Relaxed structures from a DFT study of a free-standing (111) film of 5 cation layers cut from polar orthorhombic (Pca21) HfO2; polar axis c, with 1 × (O replaced by 2 F) on each face per 45 Å² cell

They can include metastable forms, forms that only their symmetry keeps from distorting, and reference structures, such as a clean host or a free molecule. Many lattices were held, and may come from another functional. Learned potentials proposed many of the starting structures, and made any amorphous part.

A film (4 F, 20 Hf and 38 O atoms), relaxed in r2SCAN+rVV10:
62
Lattice="7.1084 0 0 3.5377 6.319 0 0 0 29.7" pbc="T T F"
F 6.228 4.658 6.984
F 0.932 0.142 7.684
O 8.764 5.774 7.772
O 3.547 2.597 7.971
O 6.913 2.451 8.446
Hf 3.352 4.793 8.595
Hf 5.172 1.336 8.712
Hf 1.805 1.729 8.721
Hf 7.082 4.607 8.722
O 3.31 0.301 9.297
O 8.924 3.723 9.414
O 5.111 4.482 9.503
O 6.461 0.067 9.849
O 4.668 2.01 10.584
O 1.562 1.49 10.681
O 7.157 4.577 10.96
Hf 3.44 0.461 11.496
Hf 5.325 3.707 11.588
O 3.341 4.444 11.614
Hf 8.74 3.381 11.731
Hf 7.098 0.256 11.803
O 6.883 2.282 12.291
O 5.379 5.756 12.332
O 5.128 0.074 12.467
O 2.875 2.02 12.755
O 5.083 3.485 13.628
O 8.184 4.015 13.582
O 7.151 0.226 13.954
Hf 6.955 2.456 14.465
O 3.338 0.105 14.575
Hf 8.85 5.693 14.584
Hf 3.5 2.233 14.742
Hf 5.173 5.351 14.685
O 5.359 1.427 15.278
O 3.291 4.259 15.262
O 1.542 2.044 15.415
O 6.413 4.008 15.73
O 8.622 5.498 16.615
O 4.626 5.979 16.554
O 3.57 2.188 16.903
Hf 3.38 4.43 17.403
Hf 1.719 1.355 17.616
O 6.847 2.075 17.558
Hf 5.137 1.023 17.658
Hf 7.063 4.217 17.688
O 8.879 3.424 18.121
O 6.785 6.203 18.243
O 5.081 3.957 18.388
O 10.016 5.996 18.693
O 4.529 1.601 19.5
O 1.553 1.245 19.656
O 7.121 4.179 19.88
Hf 3.341 0.024 20.407
Hf 5.225 3.343 20.38
O 3.25 3.923 20.538
Hf 10.442 6.234 20.641
Hf 8.574 3.018 20.881
O 6.637 1.944 21.119
O 5.187 5.372 21.138
O 8.602 5.868 21.261
F 2.885 1.533 21.749
F 8.315 3.406 22.716

A film (4 F, 20 Hf and 38 O atoms), relaxed in r2SCAN+rVV10:
62
Lattice="7.1084 0 0 3.5377 6.319 0 0 0 29.9" pbc="T T F"
F 6.404 4.683 7.007
F 4.466 6.31 7.94
O 8.792 5.741 8.034
O 3.485 2.509 8.174
O 6.884 2.392 8.509
Hf 7.073 4.564 8.797
Hf 5.123 1.34 8.856
Hf 1.758 1.65 8.87
Hf 3.291 4.788 9.057
O 3.28 0.238 9.479
O 8.813 3.634 9.585
O 5.176 4.352 9.609
O 6.457 0.181 10.063
O 4.639 1.979 10.765
O 1.56 1.455 10.862
O 7.152 4.574 11.166
O 3.335 4.432 11.479
Hf 3.431 0.426 11.644
Hf 5.338 3.683 11.717
Hf 8.726 3.346 11.864
Hf 7.09 0.273 11.993
O 6.878 2.28 12.456
O 5.338 5.728 12.494
O 5.132 0.04 12.635
O 2.879 2.03 12.908
O 8.219 3.991 13.74
O 5.052 3.488 13.767
O 7.135 0.215 14.13
Hf 6.949 2.458 14.632
O 3.322 0.098 14.717
Hf 8.828 5.685 14.745
Hf 5.159 5.341 14.841
Hf 3.484 2.231 14.893
O 5.342 1.431 15.428
O 3.284 4.252 15.435
O 1.529 2.028 15.577
O 6.416 4.008 15.88
O 4.627 5.967 16.719
O 8.608 5.501 16.78
O 3.555 2.176 17.066
Hf 3.37 4.426 17.567
O 6.835 2.071 17.709
Hf 5.123 1.022 17.82
Hf 1.707 1.348 17.778
Hf 7.052 4.214 17.85
O 8.865 3.421 18.274
O 6.774 6.196 18.413
O 5.072 3.942 18.548
O 10.012 5.994 18.855
O 4.524 1.591 19.667
O 1.545 1.248 19.821
O 7.11 4.17 20.042
Hf 5.215 3.336 20.542
Hf 3.33 0.019 20.572
O 3.24 3.914 20.699
Hf 10.43 6.231 20.803
Hf 8.563 3.016 21.053
O 6.626 1.939 21.287
O 5.174 5.367 21.296
O 8.591 5.852 21.423
F 2.878 1.526 21.916
F 8.311 3.393 22.893

A film (4 F, 20 Hf and 38 O atoms), relaxed in r2SCAN+rVV10:
62
Lattice="7.1084 0 0 3.5377 6.319 0 0 0 30.3" pbc="T T F"
F 3.544 4.525 7.02
F 1.199 0.106 8.164
O 8.55 5.75 8.404
O 3.51 2.417 8.596
O 6.902 2.507 8.877
Hf 3.373 4.708 8.911
Hf 5.148 1.317 9.282
Hf 1.762 1.672 9.315
Hf 7.137 4.576 9.448
O 5.121 4.359 9.906
O 3.274 0.258 10.011
O 8.955 3.71 9.972
O 6.635 0.115 10.256
O 4.731 1.963 11.176
O 1.56 1.535 11.301
O 7.137 4.509 11.514
Hf 3.427 0.482 12.114
O 3.356 4.445 12.141
Hf 5.294 3.678 12.15
Hf 7.093 0.256 12.275
Hf 8.762 3.391 12.301
O 5.365 5.747 12.847
O 6.876 2.268 12.875
O 8.69 6.314 12.972
O 2.925 2.065 13.324
O 5.092 3.496 14.188
O 8.196 4.002 14.154
O 7.159 0.216 14.489
Hf 6.968 2.444 15.013
O 3.356 0.102 15.061
Hf 8.875 5.689 15.125
Hf 5.182 5.361 15.233
Hf 3.516 2.238 15.316
O 5.367 1.42 15.829
O 3.302 4.259 15.824
O 1.559 2.021 15.966
O 6.422 4.01 16.282
O 4.644 5.977 17.109
O 8.63 5.503 17.162
O 3.582 2.183 17.466
Hf 3.391 4.432 17.96
O 6.857 2.073 18.108
Hf 5.149 1.018 18.214
Hf 1.727 1.354 18.174
Hf 7.069 4.217 18.233
O 8.886 3.425 18.664
O 6.796 6.2 18.801
O 5.091 3.953 18.944
O 10.031 5.996 19.248
O 4.546 1.594 20.059
O 1.566 1.249 20.214
O 7.131 4.174 20.435
Hf 5.237 3.34 20.934
Hf 3.352 0.021 20.963
O 3.261 3.919 21.09
Hf 10.453 6.234 21.198
Hf 8.584 3.021 21.443
O 6.649 1.941 21.678
O 5.196 5.371 21.691
O 8.614 5.857 21.816
F 2.9 1.531 22.305
F 8.329 3.401 23.28
